Relaxed surfaces of CHf (P63/mmc)

Miller indices refer to the conventional cell with roughly a = 3.3 Å, c = 16.1 Å. A slab's termination, or an adsorbate's site, needn't be the most stable one. Unless it was free, the lattice is the bulk crystal's, which may come from another functional.

A (10-10) slab with Hf4 beyond the crystal's formula (24 C and 28 Hf atoms), relaxed in r2SCAN:
52
Lattice="3.2825 0 0 0 16.0697 0 0 0 27.3183" pbc="T T F"
Hf 1.641 1.359 7.669
Hf 1.641 6.676 7.669
C 0 2.546 8.397
C 0 5.489 8.397
Hf 0 9.354 8.61
Hf 0 14.75 8.61
Hf 1.641 4.017 9.32
C 1.641 8.076 9.319
C 1.641 16.029 9.319
Hf 1.641 12.052 9.536
C 0 10.652 10.307
C 0 13.452 10.307
Hf 0 1.378 10.408
Hf 0 6.657 10.408
C 1.641 2.648 11.249
C 1.641 5.387 11.249
Hf 1.641 9.377 11.372
Hf 1.641 14.728 11.372
Hf 0 4.017 12.213
C 0 8.037 12.228
C 0 16.068 12.228
Hf 0 12.052 12.277
Hf 1.641 1.354 13.18
Hf 1.641 6.681 13.18
C 1.641 10.672 13.211
C 1.641 13.433 13.211
C 0 2.637 14.107
C 0 5.398 14.107
Hf 0 9.388 14.138
Hf 0 14.716 14.138
Hf 1.641 4.017 15.042
C 1.641 0.002 15.09
C 1.641 8.033 15.09
Hf 1.641 12.052 15.106
Hf 0 1.342 15.947
Hf 0 6.693 15.947
C 0 10.682 16.069
C 0 13.422 16.069
Hf 1.641 9.413 16.91
Hf 1.641 14.692 16.91
C 1.641 2.617 17.011
C 1.641 5.417 17.011
Hf 0 4.017 17.782
C 0 0.041 18
C 0 7.994 18
Hf 0 12.052 17.999
Hf 1.641 1.32 18.709
Hf 1.641 6.715 18.709
C 1.641 10.581 18.921
C 1.641 13.524 18.921
Hf 0 9.393 19.649
Hf 0 14.711 19.649

A (10-10) slab with Hf6 beyond the crystal's formula (24 C and 30 Hf atoms), relaxed in r2SCAN:
54
Lattice="3.2825 0 0 0 16.0697 0 0 0 29.2135" pbc="T T F"
Hf 0 4.017 7.603
Hf 1.641 1.492 8.558
Hf 1.641 6.543 8.558
C 0 2.631 9.407
C 0 5.404 9.407
Hf 0 9.351 9.546
Hf 0 14.753 9.546
C 1.641 8.06 10.194
C 1.641 16.045 10.194
Hf 1.641 4.017 10.376
Hf 1.641 12.052 10.471
C 0 10.647 11.237
C 0 13.458 11.237
Hf 0 1.393 11.34
Hf 0 6.642 11.34
C 1.641 2.631 12.243
C 1.641 5.403 12.243
Hf 1.641 9.378 12.313
Hf 1.641 14.726 12.313
Hf 0 4.017 13.193
C 0 8.037 13.165
Hf 0 12.052 13.205
C 0 16.067 13.165
Hf 1.641 1.347 14.127
Hf 1.641 6.688 14.127
C 1.641 10.667 14.137
C 1.641 13.437 14.137
C 0 2.632 15.077
C 0 5.402 15.077
Hf 0 9.382 15.087
Hf 0 14.723 15.087
C 1.641 0.002 16.048
Hf 1.641 4.017 16.009
C 1.641 8.033 16.048
Hf 1.641 12.052 16.021
Hf 0 1.343 16.901
Hf 0 6.691 16.901
C 0 10.666 16.97
C 0 13.438 16.97
Hf 1.641 9.427 17.874
Hf 1.641 14.677 17.874
C 1.641 2.612 17.976
C 1.641 5.423 17.976
Hf 0 4.017 18.743
Hf 0 12.052 18.837
C 0 0.025 19.02
C 0 8.01 19.02
Hf 1.641 1.317 19.668
Hf 1.641 6.718 19.668
C 1.641 10.666 19.806
C 1.641 13.439 19.806
Hf 0 9.527 20.655
Hf 0 14.578 20.655
Hf 1.641 12.052 21.61

A (10-10) slab with Hf12 beyond the crystal's formula (38 C and 50 Hf atoms), relaxed in r2SCAN:
88
Lattice="3.2825 0 0 0 32.1394 0 0 0 26.3708" pbc="T T F"
Hf 0 20.043 7.571
Hf 0 4.061 7.651
Hf 0 12.082 7.76
C 1.641 13.28 8.398
Hf 1.641 22.595 8.492
Hf 1.641 1.52 8.576
Hf 1.641 6.625 8.612
Hf 1.641 17.498 8.557
C 0 21.451 9.343
C 0 2.663 9.421
C 0 5.451 9.428
C 0 18.666 9.371
Hf 0 14.637 9.509
Hf 0 25.412 9.48
Hf 0 30.86 9.528
Hf 0 9.414 9.62
C 1.641 24.12 10.14
C 1.641 0.002 10.213
C 1.641 16.046 10.2
C 1.641 8.077 10.276
Hf 1.641 20.071 10.339
Hf 1.641 4.048 10.418
Hf 1.641 12.028 10.448
Hf 1.641 28.134 10.437
C 0 26.718 11.17
C 0 29.542 11.207
Hf 0 1.405 11.345
C 0 13.442 11.307
Hf 0 17.41 11.303
Hf 0 22.709 11.258
Hf 0 6.679 11.384
C 0 10.632 11.368
C 1.641 18.687 12.213
C 1.641 21.469 12.179
Hf 1.641 25.444 12.238
C 1.641 2.638 12.265
C 1.641 5.423 12.285
Hf 1.641 14.714 12.297
Hf 1.641 30.802 12.281
Hf 1.641 9.389 12.367
Hf 0 20.08 13.13
C 0 24.11 13.108
C 0 0 13.185
Hf 0 4.021 13.206
Hf 0 12.059 13.241
C 0 16.07 13.185
Hf 0 28.118 13.165
C 0 8.03 13.262
Hf 1.641 22.751 14.004
Hf 1.641 1.337 14.089
Hf 1.641 6.695 14.133
Hf 1.641 17.425 14.073
C 1.641 26.716 14.086
C 1.641 29.501 14.106
C 1.641 10.67 14.192
C 1.641 13.453 14.158
C 0 21.507 15.003
Hf 0 25.461 14.987
Hf 0 30.734 15.026
Hf 0 9.43 15.113
Hf 0 14.729 15.068
C 0 18.698 15.064
C 0 2.597 15.164
C 0 5.421 15.201
Hf 1.641 4.006 15.933
Hf 1.641 20.112 15.923
Hf 1.641 12.068 16.031
Hf 1.641 28.092 15.953
C 1.641 24.063 16.095
C 1.641 -0.002 16.158
C 1.641 8.019 16.231
C 1.641 16.094 16.171
Hf 0 1.28 16.843
Hf 0 22.725 16.751
Hf 0 6.728 16.891
Hf 0 17.502 16.862
C 0 26.688 16.943
C 0 29.476 16.95
C 0 10.688 17.027
C 0 13.474 16.999
Hf 1.641 14.642 17.814
Hf 1.641 25.514 17.759
Hf 1.641 30.62 17.795
Hf 1.641 9.544 17.879
C 1.641 18.859 17.972
Hf 0 20.057 18.611
Hf 0 28.078 18.72
Hf 0 12.097 18.799

A (10-10) slab (24 C and 24 Hf atoms), relaxed in r2SCAN:
48
Lattice="3.2825 0 0 0 16.0697 0 0 0 29.2135" pbc="T T F"
Hf 0 12.052 7.772
C 1.641 10.671 8.476
C 1.641 13.434 8.476
Hf 0 9.416 9.527
Hf 0 14.689 9.527
C 1.641 8.069 10.355
C 1.641 16.036 10.355
Hf 1.641 12.052 10.451
C 0 10.671 11.341
C 0 13.434 11.341
Hf 0 1.242 11.356
Hf 0 6.793 11.356
C 1.641 2.586 12.17
C 1.641 5.449 12.17
Hf 1.641 9.395 12.307
Hf 1.641 14.71 12.307
Hf 0 4.017 12.988
C 0 0 13.193
C 0 8.035 13.193
Hf 0 12.052 13.268
Hf 1.641 1.348 14.122
Hf 1.641 6.687 14.122
C 1.641 10.696 14.182
C 1.641 13.409 14.182
C 0 2.661 15.032
C 0 5.374 15.032
Hf 0 9.383 15.092
Hf 0 14.722 15.092
Hf 1.641 4.017 15.946
C 1.641 0 16.02
C 1.641 8.035 16.02
Hf 1.641 12.052 16.225
Hf 0 1.36 16.906
Hf 0 6.675 16.906
C 0 10.621 17.044
C 0 13.484 17.044
C 1.641 2.636 17.872
C 1.641 5.399 17.872
Hf 1.641 9.276 17.858
Hf 1.641 14.828 17.858
Hf 0 4.017 18.763
C 0 0.034 18.859
C 0 8.001 18.859
Hf 1.641 1.381 19.687
Hf 1.641 6.654 19.687
C 0 2.636 20.737
C 0 5.399 20.737
Hf 1.641 4.017 21.441
